Relaxed structures from a DFT study of Ca in place of Al at the 180° domain wall on (10-10) in wurtzite AlN

They can include metastable forms and reference structures, such as a clean host or a free molecule. Learned potentials proposed many of the starting structures, and made any amorphous part.

The defect with the wall at one place (Al215CaN216, charge -1), relaxed in r2SCAN+rVV10:
432
Lattice="14.9181 0 0 0 12.4148 0 -0.0006 1.5534 24.2525" pbc="T T T"
N 2.713 2.243 0.938
Al 4.632 2.243 0.945
N 7.685 2.243 0.937
Al 9.605 2.242 0.944
N 12.657 2.243 0.939
Al 14.577 2.242 0.946
N 2.714 5.347 0.936
Al 4.633 5.347 0.943
N 7.685 5.347 0.936
Al 9.604 5.347 0.943
N 12.656 5.347 0.937
Al 14.576 5.347 0.94
N 7.685 8.45 0.936
N 2.713 8.45 0.937
Al 4.632 8.45 0.944
Al 9.605 8.45 0.943
N 12.657 8.45 0.938
Al 14.577 8.45 0.944
N 2.713 11.554 0.938
Al 4.632 11.554 0.945
N 7.685 11.554 0.937
Al 9.605 11.554 0.944
N 12.657 11.554 0.939
Al 14.577 11.554 0.945
N 0.242 0.691 1.808
Al 2.129 0.691 1.8
N 5.216 0.691 1.809
Al 7.103 0.691 1.8
N 10.188 0.691 1.809
Al 12.076 0.69 1.803
N 0.243 3.797 1.804
Al 2.13 3.796 1.798
N 5.216 3.795 1.808
Al 7.103 3.795 1.799
N 10.187 3.795 1.809
Al 12.074 3.795 1.799
N 0.243 6.896 1.804
Al 2.13 6.897 1.798
N 5.216 6.898 1.808
Al 7.103 6.898 1.799
N 10.187 6.898 1.809
Al 12.074 6.898 1.799
N 0.242 10.002 1.808
Al 2.129 10.002 1.8
N 5.216 10.002 1.809
Al 7.103 10.002 1.799
N 10.188 10.002 1.809
Al 12.076 10.002 1.802
N 2.722 0.692 3.596
Al 4.618 0.691 3.606
N 7.697 0.692 3.596
Al 9.593 0.691 3.606
N 12.667 0.691 3.599
Al 14.565 0.691 3.606
N 2.724 3.797 3.593
Al 4.618 3.796 3.605
N 7.695 3.796 3.595
Al 9.591 3.796 3.606
N 12.665 3.797 3.595
Al 14.562 3.8 3.598
N 2.724 6.896 3.593
Al 4.619 6.897 3.605
N 7.695 6.897 3.595
Al 9.591 6.897 3.606
N 12.665 6.897 3.595
Al 14.562 6.894 3.598
N 2.722 10.001 3.596
Al 4.618 10.002 3.606
N 7.697 10.001 3.595
Al 9.593 10.002 3.606
N 12.667 10.002 3.599
Al 14.564 10.002 3.606
Al 2.132 2.246 4.484
N 5.211 2.244 4.487
Al 7.106 2.244 4.484
N 10.18 2.245 4.49
Al 12.076 2.244 4.487
N 0.236 2.253 4.473
N 0.235 5.347 4.489
Al 2.131 5.347 4.487
N 5.209 5.347 4.492
Al 7.105 5.347 4.488
N 10.18 5.347 4.493
Al 12.076 5.347 4.489
N 0.236 8.44 4.473
Al 2.132 8.447 4.484
N 5.211 8.449 4.487
Al 7.106 8.449 4.484
N 10.18 8.448 4.49
Al 12.076 8.449 4.487
N 0.233 11.554 4.487
Al 2.13 11.554 4.487
N 5.212 11.554 4.487
Al 7.105 11.554 4.483
N 10.183 11.554 4.489
Al 12.081 11.554 4.495
Al 4.624 2.247 6.289
N 7.7 2.25 6.276
Al 9.586 2.248 6.291
N 12.671 2.245 6.278
N 2.742 2.252 6.271
Al 14.563 2.255 6.271
N 2.728 5.347 6.279
Al 4.615 5.347 6.294
N 7.702 5.347 6.28
Al 9.59 5.347 6.297
N 12.674 5.347 6.28
Al 14.563 5.347 6.293
N 2.742 8.441 6.271
Al 4.624 8.447 6.289
N 7.7 8.444 6.276
Al 9.586 8.446 6.291
N 12.671 8.449 6.278
Al 14.563 8.438 6.271
N 2.746 11.554 6.272
Al 4.629 11.554 6.293
N 7.698 11.554 6.273
Al 9.583 11.554 6.287
N 12.671 11.554 6.293
Al 14.566 11.554 6.302
N 0.258 0.719 7.086
Al 2.163 0.696 7.135
N 5.21 0.697 7.146
Al 7.129 0.694 7.146
N 10.152 0.692 7.146
N 0.227 3.797 7.149
N 0.227 6.897 7.149
N 0.258 9.974 7.086
Al 2.163 9.998 7.135
N 5.21 9.997 7.146
Al 7.129 10 7.146
N 10.152 10.002 7.146
Al 12.075 0.696 7.155
Al 2.147 3.794 7.151
N 5.199 3.798 7.154
Al 7.117 3.798 7.153
N 10.171 3.796 7.156
Al 12.092 3.795 7.155
Al 2.147 6.9 7.151
N 5.199 6.896 7.154
Al 7.117 6.896 7.153
N 10.171 6.898 7.156
Al 12.092 6.898 7.155
Al 12.075 9.997 7.155
Al 0.309 0.702 8.962
N 2.245 0.69 9.014
Al 5.315 0.698 9.026
N 7.233 0.698 9.021
Al 10.236 0.699 9.034
N 12.133 0.718 9.025
Al 0.32 3.79 9.034
N 2.244 3.792 9.027
Al 5.291 3.795 9.036
N 7.21 3.8 9.028
Al 10.271 3.797 9.039
N 12.189 3.799 9.028
Al 0.32 6.904 9.034
N 2.244 6.901 9.027
Al 5.291 6.898 9.036
N 7.21 6.894 9.028
Al 10.271 6.897 9.039
N 12.189 6.895 9.028
Al 0.309 9.992 8.962
N 2.245 10.004 9.014
Al 5.315 9.996 9.026
N 7.233 9.996 9.021
Al 10.236 9.995 9.034
N 12.133 9.976 9.025
N 14.543 11.554 9.561
Al 12.738 11.554 9.828
Al 2.82 2.234 9.896
N 4.717 2.242 9.904
Al 12.758 2.24 9.901
N 14.654 2.237 9.901
Al 7.793 2.251 9.894
N 9.67 2.255 9.903
Al 2.821 5.347 9.892
N 4.71 5.347 9.903
Al 7.794 5.347 9.896
N 9.681 5.347 9.906
Al 12.771 5.347 9.899
N 14.661 5.347 9.897
Al 7.793 8.443 9.894
N 9.67 8.439 9.903
Al 2.82 8.46 9.896
N 4.717 8.452 9.904
Al 12.758 8.454 9.901
N 14.654 8.457 9.902
Al 2.875 11.554 9.874
N 4.763 11.554 9.861
Al 7.784 11.554 9.907
N 9.678 11.554 9.912
N 2.235 2.246 11.694
N 7.215 2.25 11.693
Al 10.264 2.249 11.699
Al 0.327 2.286 11.724
Al 5.323 2.253 11.702
N 12.143 2.266 11.687
Al 0.345 5.347 11.694
N 2.241 5.347 11.69
Al 5.305 5.347 11.7
N 7.2 5.347 11.694
Al 10.281 5.347 11.703
N 12.17 5.347 11.694
Al 0.327 8.409 11.724
N 2.235 8.449 11.694
Al 5.323 8.441 11.702
N 7.215 8.445 11.693
Al 10.264 8.445 11.699
N 12.143 8.429 11.687
Ca 0.283 11.555 11.666
N 2.524 11.555 11.689
Al 5.246 11.554 11.701
N 7.178 11.555 11.695
Al 10.314 11.555 11.7
N 12.234 11.555 11.693
Al 2.819 3.795 12.589
N 4.72 3.8 12.594
Al 7.789 3.799 12.593
N 9.682 3.801 12.599
Al 12.767 3.799 12.589
N 14.663 3.842 12.595
Al 2.819 6.9 12.589
N 4.72 6.894 12.594
Al 7.789 6.896 12.593
N 9.682 6.894 12.599
Al 12.767 6.896 12.589
N 14.663 6.853 12.595
Al 2.867 9.993 12.597
N 4.764 9.968 12.614
Al 7.781 10.011 12.586
N 9.689 10.008 12.591
Al 12.747 9.955 12.621
Al 2.867 13.116 12.596
N 4.764 13.141 12.614
Al 7.781 13.098 12.586
N 9.689 13.101 12.591
Al 12.747 13.154 12.621
N 14.568 0.938 12.743
N 14.568 9.756 12.742
Al 0.326 3.797 14.39
N 2.231 3.795 14.387
Al 5.303 3.796 14.387
N 7.2 3.798 14.388
Al 10.282 3.796 14.386
N 12.179 3.795 14.388
Al 0.326 6.897 14.39
N 2.231 6.899 14.387
Al 5.303 6.898 14.387
N 7.2 6.897 14.388
Al 10.282 6.899 14.386
N 12.179 6.899 14.388
Al 0.324 9.96 14.421
N 2.235 9.998 14.391
Al 5.32 9.996 14.396
N 7.215 10.001 14.394
Al 10.262 10.003 14.393
N 12.143 10.001 14.415
Al 0.324 13.15 14.421
N 2.235 13.112 14.391
Al 5.32 13.113 14.396
N 7.215 13.108 14.394
Al 10.262 13.106 14.393
N 12.143 13.109 14.415
Al 2.819 2.245 15.285
N 4.72 2.248 15.292
Al 7.792 2.248 15.283
Al 12.769 2.244 15.289
N 9.684 2.251 15.288
N 14.663 2.276 15.344
Al 2.814 5.347 15.281
N 4.714 5.347 15.286
Al 7.793 5.347 15.281
N 9.691 5.347 15.285
Al 12.77 5.347 15.282
N 14.665 5.347 15.297
Al 2.819 8.45 15.285
N 4.72 8.446 15.292
Al 7.792 8.447 15.283
N 9.684 8.444 15.288
N 14.663 8.419 15.343
Al 12.769 8.451 15.289
Al 2.817 11.555 15.274
N 4.723 11.555 15.283
Al 7.791 11.555 15.287
N 9.678 11.555 15.293
Al 12.759 11.555 15.28
N 14.662 11.555 15.288
N 2.237 2.247 17.086
Al 5.305 2.246 17.078
N 7.203 2.245 17.079
Al 10.279 2.245 17.075
N 12.174 2.247 17.086
Al 0.338 2.255 17.104
Al 0.333 5.347 17.083
N 2.233 5.347 17.08
Al 5.306 5.347 17.074
N 7.204 5.347 17.076
Al 10.281 5.347 17.074
N 12.178 5.347 17.079
Al 0.338 8.44 17.104
N 2.237 8.448 17.086
Al 5.305 8.449 17.078
N 7.203 8.45 17.079
Al 10.279 8.45 17.075
N 12.174 8.448 17.086
Al 0.333 11.555 17.075
N 2.233 11.555 17.077
Al 5.304 11.555 17.074
N 7.201 11.555 17.081
Al 10.281 11.555 17.075
N 12.178 11.555 17.084
Al 2.823 3.798 17.973
N 4.721 3.798 17.976
Al 7.794 3.796 17.969
N 9.69 3.797 17.974
Al 12.768 3.797 17.974
N 14.665 3.804 17.995
Al 2.823 6.897 17.973
N 4.721 6.897 17.976
Al 7.794 6.899 17.969
N 9.69 6.898 17.974
Al 12.768 6.898 17.974
N 14.665 6.891 17.995
Al 2.821 10.004 17.97
N 4.719 10.003 17.974
Al 7.793 10.003 17.968
N 9.69 10.003 17.973
Al 12.768 10.002 17.97
N 14.666 10.003 17.983
Al 2.821 13.106 17.97
N 4.719 13.107 17.974
Al 7.793 13.107 17.968
N 9.69 13.107 17.973
Al 12.768 13.108 17.971
N 14.666 13.107 17.983
Al 0.336 3.799 19.776
N 2.235 3.797 19.77
Al 5.308 3.796 19.765
N 7.206 3.796 19.764
Al 10.28 3.796 19.764
N 12.177 3.797 19.769
Al 0.335 6.896 19.776
N 2.235 6.898 19.77
Al 5.308 6.899 19.765
N 7.206 6.899 19.764
Al 10.28 6.899 19.763
N 12.177 6.898 19.769
Al 0.335 10.005 19.769
N 2.234 10.004 19.767
Al 5.307 10.004 19.763
N 7.206 10.003 19.764
Al 10.28 10.003 19.762
N 12.178 10.003 19.767
Al 0.335 13.106 19.769
N 2.234 13.107 19.767
Al 5.307 13.107 19.763
N 7.206 13.107 19.764
Al 10.28 13.107 19.762
N 12.178 13.107 19.767
Al 2.826 2.244 20.653
N 4.721 2.244 20.66
Al 7.798 2.244 20.651
N 9.692 2.244 20.659
Al 12.771 2.244 20.653
N 14.666 2.244 20.665
Al 2.827 5.348 20.656
N 4.722 5.348 20.662
Al 7.798 5.348 20.651
N 9.692 5.348 20.66
Al 12.771 5.347 20.655
N 14.665 5.347 20.672
Al 2.826 8.452 20.652
N 4.721 8.451 20.659
Al 7.798 8.451 20.65
N 9.692 8.451 20.659
Al 12.771 8.451 20.652
N 14.666 8.452 20.664
Al 2.826 11.555 20.653
N 4.721 11.555 20.66
Al 7.798 11.555 20.65
N 9.693 11.555 20.658
Al 12.77 11.555 20.652
N 14.665 11.555 20.665
N 2.227 2.244 22.448
N 7.2 2.244 22.446
N 12.172 2.244 22.448
N 2.228 5.348 22.45
N 7.2 5.348 22.446
N 12.171 5.347 22.45
N 2.227 8.452 22.447
N 7.2 8.452 22.445
N 12.171 8.452 22.447
N 2.227 11.555 22.448
N 7.2 11.555 22.446
N 12.172 11.555 22.448
Al 0.339 2.244 22.459
Al 5.312 2.244 22.456
Al 10.284 2.244 22.455
Al 0.34 5.347 22.463
Al 5.313 5.348 22.457
Al 10.284 5.348 22.456
Al 0.339 8.452 22.458
Al 5.312 8.452 22.455
Al 10.284 8.452 22.454
Al 0.339 11.555 22.459
Al 5.312 11.555 22.456
Al 10.284 11.555 22.455
Al 2.812 3.795 23.314
N 4.731 3.796 23.319
Al 7.783 3.796 23.312
N 9.702 3.796 23.319
Al 12.755 3.795 23.315
N 14.675 3.795 23.322
Al 2.812 6.9 23.313
N 4.732 6.9 23.318
Al 7.783 6.9 23.311
N 9.702 6.9 23.318
Al 12.755 6.9 23.312
N 14.674 6.901 23.319
Al 2.811 10.004 23.313
N 4.731 10.003 23.319
Al 7.784 10.004 23.312
N 9.703 10.004 23.318
Al 12.755 10.004 23.313
N 14.675 10.004 23.32
Al 2.811 13.107 23.314
N 4.731 13.107 23.319
Al 7.784 13.107 23.312
N 9.703 13.107 23.318
Al 12.756 13.107 23.314
N 14.675 13.107 23.321

The defect with the wall at one place (Al215CaN216, charge -1), relaxed in r2SCAN+rVV10:
432
Lattice="14.9181 0 0 0 12.4148 0 -0.0006 1.5534 24.2525" pbc="T T T"
N 2.713 2.243 0.936
Al 4.633 2.243 0.944
N 7.684 2.242 0.939
Al 9.603 2.242 0.945
N 12.656 2.243 0.938
Al 14.576 2.243 0.943
N 2.714 5.347 0.934
Al 4.633 5.347 0.943
N 7.684 5.346 0.938
Al 9.603 5.347 0.944
N 12.655 5.347 0.935
Al 14.575 5.347 0.937
N 2.713 8.45 0.936
N 12.656 8.45 0.937
Al 14.576 8.449 0.941
Al 4.632 8.45 0.944
N 7.684 8.45 0.938
Al 9.603 8.45 0.944
N 2.713 11.554 0.936
Al 4.632 11.554 0.944
N 7.685 11.554 0.939
Al 9.604 11.554 0.945
N 12.656 11.554 0.938
Al 14.577 11.554 0.943
N 0.243 0.692 1.804
Al 2.131 0.691 1.799
N 5.216 0.691 1.81
Al 7.103 0.691 1.803
N 10.187 0.691 1.811
Al 12.075 0.691 1.801
N 0.243 3.798 1.8
Al 2.131 3.796 1.797
N 5.217 3.795 1.809
Al 7.103 3.794 1.802
N 10.186 3.795 1.81
Al 12.073 3.796 1.799
N 0.243 6.895 1.8
Al 2.131 6.897 1.797
N 5.217 6.898 1.809
Al 7.103 6.899 1.802
N 10.186 6.898 1.81
Al 12.073 6.898 1.799
N 0.243 10.001 1.803
Al 2.131 10.002 1.799
N 5.216 10.002 1.81
Al 7.103 10.002 1.803
N 10.188 10.002 1.811
Al 12.075 10.002 1.801
N 2.724 0.692 3.593
Al 4.618 0.691 3.606
N 7.696 0.691 3.599
Al 9.591 0.69 3.607
N 12.667 0.692 3.596
Al 14.564 0.694 3.599
N 2.725 3.798 3.591
Al 4.619 3.796 3.605
N 7.695 3.795 3.599
Al 9.589 3.795 3.607
N 12.665 3.797 3.593
Al 14.561 3.801 3.592
N 2.725 6.895 3.591
Al 4.619 6.898 3.605
N 7.695 6.898 3.599
Al 9.589 6.898 3.607
N 12.665 6.896 3.593
Al 14.561 6.892 3.592
N 2.724 10.001 3.593
Al 4.618 10.002 3.606
N 7.696 10.003 3.599
Al 9.591 10.003 3.607
N 12.667 10.001 3.596
Al 14.564 9.999 3.598
Al 2.135 2.247 4.484
N 5.213 2.244 4.489
Al 7.11 2.242 4.495
N 10.18 2.243 4.493
Al 12.078 2.245 4.489
N 0.237 2.255 4.465
N 0.235 5.347 4.487
Al 2.136 5.347 4.49
N 5.21 5.347 4.493
Al 7.108 5.347 4.495
N 10.181 5.347 4.494
Al 12.079 5.347 4.493
N 0.237 8.438 4.466
Al 2.135 8.446 4.484
N 5.213 8.449 4.489
Al 12.078 8.448 4.489
Al 7.11 8.451 4.495
N 10.18 8.45 4.493
N 0.237 11.554 4.473
Al 2.135 11.554 4.487
N 5.211 11.554 4.491
Al 7.109 11.554 4.495
N 10.185 11.554 4.493
Al 12.085 11.554 4.493
Al 4.624 2.244 6.286
N 7.7 2.244 6.286
Al 9.598 2.242 6.293
N 2.73 2.251 6.269
N 12.663 2.251 6.277
Al 14.562 2.265 6.255
N 2.723 5.347 6.28
Al 4.621 5.347 6.29
N 7.696 5.347 6.285
Al 9.594 5.347 6.291
N 12.667 5.347 6.283
Al 14.567 5.347 6.286
N 2.73 8.442 6.269
Al 4.624 8.449 6.286
N 7.7 8.45 6.286
N 12.663 8.443 6.277
Al 14.563 8.428 6.255
Al 9.598 8.451 6.293
N 2.725 11.554 6.276
Al 4.624 11.554 6.29
N 7.704 11.554 6.284
Al 9.601 11.554 6.29
N 12.673 11.554 6.283
Al 14.578 11.554 6.275
N 0.239 0.728 7.1
N 0.239 9.965 7.1
Al 2.131 0.699 7.161
N 5.222 0.694 7.171
Al 7.113 0.689 7.18
N 10.186 0.69 7.183
Al 12.084 0.693 7.175
N 0.236 3.799 7.173
Al 2.133 3.793 7.173
N 5.212 3.795 7.18
Al 7.105 3.795 7.179
N 10.182 3.796 7.181
Al 12.077 3.797 7.179
N 0.236 6.895 7.173
Al 2.133 6.9 7.173
N 5.212 6.898 7.18
Al 7.105 6.899 7.179
N 10.182 6.897 7.181
Al 12.077 6.897 7.18
Al 2.131 9.995 7.161
N 5.222 10 7.171
Al 7.113 10.004 7.18
N 10.186 10.004 7.183
Al 12.083 10 7.175
N 2.755 0.719 8.936
Al 14.586 0.707 8.901
N 2.755 9.975 8.936
Al 14.586 9.987 8.901
Al 4.626 0.699 8.972
N 7.712 0.685 8.973
Al 9.6 0.684 8.988
N 12.684 0.701 8.964
N 2.732 3.794 8.964
Al 4.619 3.792 8.982
N 7.703 3.797 8.969
Al 9.589 3.796 8.982
N 12.673 3.797 8.972
Al 14.565 3.793 8.98
N 2.732 6.899 8.964
Al 4.619 6.902 8.982
N 7.703 6.897 8.97
Al 9.589 6.898 8.982
N 12.673 6.896 8.972
Al 14.565 6.901 8.98
Al 4.626 9.995 8.972
N 7.712 10.008 8.974
Al 9.6 10.009 8.988
N 12.684 9.993 8.964
N 0.325 11.554 9.52
N 0.225 2.24 9.843
Al 2.145 2.236 9.837
N 5.214 2.246 9.845
Al 7.13 2.241 9.842
N 10.162 2.243 9.84
Al 12.088 2.245 9.847
N 0.234 5.347 9.836
Al 2.154 5.347 9.833
N 5.198 5.347 9.843
Al 7.117 5.347 9.841
N 10.166 5.347 9.847
Al 12.088 5.347 9.848
N 5.214 8.448 9.845
Al 12.088 8.449 9.847
N 0.225 8.454 9.843
Al 2.145 8.458 9.837
Al 7.13 8.453 9.842
N 10.162 8.45 9.84
Al 2.174 11.554 9.788
N 5.206 11.554 9.821
Al 12.127 11.554 9.841
Al 7.108 11.554 9.851
N 10.206 11.554 9.86
N 2.452 11.554 11.631
Al 5.306 2.247 11.726
N 7.229 2.245 11.72
Al 0.321 2.297 11.746
N 2.247 2.253 11.712
Al 10.245 2.251 11.723
N 12.143 2.271 11.72
Al 0.339 5.347 11.717
N 2.26 5.347 11.71
Al 5.292 5.347 11.723
N 7.211 5.347 11.719
Al 10.263 5.347 11.729
N 12.173 5.347 11.723
Al 0.321 8.398 11.746
N 2.247 8.441 11.712
Al 5.306 8.447 11.726
N 7.229 8.449 11.72
Al 10.245 8.443 11.723
N 12.143 8.424 11.72
Ca 0.109 11.555 11.693
Al 5.215 11.554 11.709
N 7.183 11.555 11.723
Al 10.312 11.555 11.74
N 12.27 11.554 11.744
Al 2.828 3.794 12.582
N 4.718 3.798 12.596
Al 7.79 3.798 12.589
N 9.672 3.8 12.603
Al 12.773 3.803 12.586
N 14.656 3.848 12.598
N 14.656 6.846 12.598
Al 2.828 6.9 12.582
N 4.718 6.896 12.596
Al 7.79 6.896 12.589
N 9.672 6.894 12.603
Al 12.773 6.892 12.586
Al 12.741 9.93 12.644
Al 2.833 10.008 12.561
N 4.73 9.978 12.608
Al 7.787 10.015 12.582
N 9.687 10.01 12.598
Al 2.833 13.101 12.561
N 4.73 13.131 12.608
Al 7.787 13.095 12.582
N 9.687 13.099 12.598
Al 12.741 13.179 12.644
N 14.555 0.971 12.766
N 14.555 9.724 12.766
Al 0.327 3.797 14.394
N 2.23 3.795 14.383
Al 5.303 3.796 14.391
N 7.198 3.798 14.389
Al 10.282 3.795 14.392
N 12.177 3.795 14.391
Al 0.327 6.897 14.394
N 2.23 6.899 14.383
Al 5.303 6.898 14.391
N 7.198 6.896 14.389
Al 10.282 6.899 14.392
N 12.177 6.899 14.391
Al 0.327 9.955 14.431
N 2.231 10.002 14.38
Al 5.31 9.999 14.389
N 7.207 10.001 14.39
Al 10.257 10.002 14.406
N 12.135 9.998 14.431
N 2.232 13.108 14.38
Al 5.31 13.11 14.389
N 7.207 13.109 14.39
Al 10.257 13.108 14.406
N 12.135 13.112 14.431
Al 0.327 13.154 14.431
Al 2.815 2.242 15.276
N 4.717 2.246 15.288
Al 7.784 2.247 15.282
Al 12.768 2.248 15.297
N 9.678 2.252 15.291
Al 2.811 5.347 15.278
N 4.712 5.347 15.285
Al 7.79 5.347 15.28
N 9.689 5.347 15.286
Al 12.768 5.347 15.284
N 14.663 5.347 15.298
N 4.717 8.448 15.288
Al 7.784 8.447 15.282
N 9.678 8.442 15.291
Al 12.768 8.447 15.297
Al 2.815 8.453 15.276
Al 2.812 11.555 15.267
N 4.717 11.555 15.281
Al 7.779 11.555 15.285
N 9.67 11.555 15.296
Al 12.755 11.555 15.287
N 14.657 11.555 15.287
N 14.662 2.279 15.351
N 14.662 8.415 15.351
N 2.237 2.245 17.082
Al 5.302 2.244 17.076
N 7.199 2.245 17.079
Al 10.276 2.246 17.078
N 12.17 2.248 17.092
Al 0.338 2.256 17.108
Al 0.332 5.347 17.084
N 2.231 5.347 17.079
Al 5.304 5.347 17.073
N 7.202 5.347 17.076
Al 10.279 5.347 17.076
N 12.176 5.347 17.082
Al 0.338 8.439 17.108
N 2.237 8.449 17.082
Al 10.276 8.449 17.078
N 12.17 8.446 17.092
Al 5.302 8.45 17.076
N 7.199 8.45 17.079
Al 0.33 11.555 17.076
N 2.23 11.555 17.073
Al 5.3 11.555 17.072
N 7.196 11.555 17.081
Al 10.276 11.555 17.079
N 12.173 11.555 17.089
Al 2.822 3.797 17.971
N 4.719 3.797 17.975
Al 7.79 3.796 17.969
N 9.687 3.798 17.976
Al 12.766 3.798 17.977
N 14.663 3.805 17.998
Al 2.822 6.898 17.97
N 4.718 6.897 17.975
Al 7.79 6.899 17.969
N 9.687 6.897 17.976
Al 12.766 6.897 17.977
N 14.663 6.89 17.998
Al 2.819 10.005 17.967
N 4.716 10.004 17.973
Al 7.789 10.003 17.968
N 9.686 10.002 17.975
Al 12.765 10.002 17.973
N 14.664 10.004 17.983
Al 2.819 13.105 17.967
N 4.716 13.106 17.973
Al 7.789 13.107 17.968
N 9.686 13.108 17.975
Al 12.765 13.108 17.973
N 14.664 13.106 17.984
Al 0.335 3.8 19.777
N 2.234 3.797 19.768
Al 5.306 3.796 19.764
N 7.204 3.796 19.765
Al 10.277 3.796 19.765
N 12.175 3.797 19.771
Al 0.335 6.896 19.777
N 2.234 6.898 19.768
Al 5.306 6.899 19.764
N 7.204 6.899 19.765
Al 10.277 6.899 19.765
N 12.175 6.898 19.771
Al 0.333 10.005 19.769
N 2.232 10.004 19.765
Al 5.305 10.004 19.762
N 7.203 10.003 19.765
Al 10.277 10.003 19.764
N 12.176 10.003 19.769
Al 0.333 13.105 19.769
N 2.232 13.106 19.765
Al 5.305 13.107 19.762
N 7.203 13.107 19.765
Al 10.278 13.107 19.764
N 12.176 13.108 19.769
Al 2.825 2.243 20.652
N 4.72 2.244 20.659
Al 7.796 2.244 20.651
N 9.69 2.244 20.66
Al 12.769 2.244 20.654
N 14.665 2.244 20.665
Al 2.826 5.348 20.654
N 4.721 5.348 20.66
Al 7.796 5.348 20.652
N 9.69 5.348 20.661
Al 12.769 5.347 20.657
N 14.664 5.347 20.673
Al 2.825 8.452 20.651
N 4.72 8.452 20.659
Al 7.796 8.451 20.651
N 9.69 8.451 20.66
Al 12.769 8.451 20.654
N 14.665 8.452 20.663
Al 2.824 11.555 20.651
N 4.719 11.555 20.659
Al 7.796 11.555 20.651
N 9.69 11.555 20.659
Al 12.768 11.555 20.654
N 14.664 11.555 20.665
N 2.227 2.244 22.447
N 7.199 2.244 22.447
N 12.17 2.244 22.449
N 2.227 5.348 22.448
N 7.199 5.348 22.447
N 2.227 8.452 22.446
N 7.199 8.452 22.446
N 12.169 8.452 22.448
N 2.226 11.555 22.447
N 7.199 11.555 22.446
N 12.17 11.555 22.448
Al 0.339 2.244 22.459
Al 5.311 2.244 22.455
Al 10.283 2.244 22.456
Al 0.339 5.348 22.462
Al 5.312 5.348 22.456
Al 10.282 5.347 22.457
N 12.168 5.347 22.45
Al 0.339 8.452 22.457
Al 5.312 8.452 22.454
Al 10.282 8.452 22.456
Al 0.338 11.555 22.458
Al 5.311 11.555 22.455
Al 10.283 11.555 22.456
Al 2.812 3.795 23.313
N 4.731 3.796 23.319
Al 7.782 3.796 23.314
N 9.701 3.796 23.32
Al 12.754 3.796 23.314
N 14.674 3.795 23.32
Al 2.812 6.9 23.311
N 4.732 6.9 23.317
Al 7.782 6.9 23.313
N 9.701 6.9 23.32
Al 12.753 6.9 23.312
N 14.673 6.901 23.317
Al 2.811 10.004 23.312
N 4.731 10.004 23.318
Al 7.782 10.004 23.313
N 9.701 10.004 23.319
Al 12.754 10.004 23.313
N 14.674 10.003 23.318
Al 2.811 13.107 23.313
N 4.731 13.107 23.319
Al 7.782 13.107 23.314
N 9.701 13.107 23.319
Al 12.754 13.107 23.314
N 14.674 13.107 23.319
